Relaxed structures: GaAs0.375Sb0.625/Al0.6875Ga0.3125As0.4375Sb0.5625 on InP(001)

Each layer is strained to the substrate's lattice, and an alloy is one quasirandom cell.

A superlattice of the two layers (Al18As23Ga30Sb25), relaxed in r2SCAN:
96
Lattice="8.3226 0 0 0 8.3226 0 0 0 35.8748" pbc="T T T"
Ga 0.075 0.007 0.729
Ga 0.071 4.154 0.738
Ga 4.095 0.107 0.75
Ga 4.098 4.053 0.76
As 2.088 0.028 2.198
Sb 6.242 0.032 2.249
As 2.087 4.132 2.202
Sb 6.241 4.128 2.259
Ga 2.146 6.242 3.578
Ga 2.072 2.08 3.667
Ga 6.143 6.244 3.76
Ga 6.263 2.078 3.858
As 4.13 2.079 5.13
As 4.109 6.242 5.122
As 0.04 2.079 5.168
Sb 0.024 6.242 5.18
Ga 4.14 0.001 6.522
Ga 4.14 4.159 6.521
Ga 0.015 0.115 6.649
Ga 0.014 4.045 6.648
Sb 2.118 0.038 8.176
Sb 6.202 0.034 8.179
Sb 2.117 4.122 8.176
Sb 6.202 4.126 8.179
Ga 2.082 6.242 9.681
Ga 6.244 6.242 9.742
Ga 2.191 2.08 9.8
Ga 6.126 2.08 9.85
Sb 0.036 2.079 11.31
As 4.119 2.079 11.31
Sb 0.044 6.242 11.308
Sb 4.123 6.242 11.292
Ga 4.068 0.101 12.789
Ga 4.066 4.058 12.786
Ga 0.12 0.003 12.908
Ga 0.121 4.157 12.904
As 2.136 0.028 14.348
Sb 6.214 0.03 14.306
As 2.136 4.132 14.346
Sb 6.214 4.13 14.297
Ga 2.195 6.24 15.727
Ga 2.112 2.081 15.813
Ga 6.121 6.237 15.811
Ga 6.232 2.085 15.906
As 0.005 2.084 17.23
Sb 0.001 6.236 17.228
As 4.171 2.084 17.284
As 4.16 6.236 17.278
Al 4.25 0.002 18.659
Al 8.237 0.115 18.698
Al 8.249 4.043 18.716
Al 4.239 4.157 18.678
Sb 2.085 0.035 20.182
As 6.239 0.033 20.15
Sb 2.084 4.125 20.233
As 6.241 4.125 20.156
Ga 6.3 6.24 21.53
Al 6.231 2.078 21.617
Al 1.966 6.266 21.74
Al 2.101 2.053 21.848
As 4.226 2.054 23.129
As 8.269 2.062 23.087
Sb 4.202 6.256 23.146
As 8.243 6.265 23.092
Ga 8.288 4.161 24.448
Ga 8.227 0.009 24.536
Ga 4.18 4.046 24.578
Al 4.283 0.12 24.659
Sb 2.047 0.033 26.112
As 6.288 0.055 26.086
Sb 2.034 4.124 26.098
Sb 6.278 4.133 26.101
Al 6.252 6.366 27.5
Al 6.351 1.983 27.632
Ga 2.078 6.239 27.665
Al 1.94 2.076 27.79
Sb 4.211 2.061 29.196
As 8.24 2.057 29.211
Sb 4.23 6.262 29.188
Sb 8.262 6.255 29.188
Al 8.209 0.102 30.717
Al 8.183 4.049 30.678
Al 4.29 0 30.837
Al 4.316 4.161 30.794
Sb 2.047 0.037 32.226
Sb 2.049 4.122 32.17
As 6.294 0.031 32.294
As 6.294 4.127 32.285
Al 1.943 6.226 33.727
Ga 6.355 6.239 33.67
Al 2.07 2.095 33.844
Al 6.267 2.082 33.753
As 0.005 2.085 35.2
As 4.167 2.086 35.152
As 0 6.236 35.206
Sb 4.155 6.236 35.157
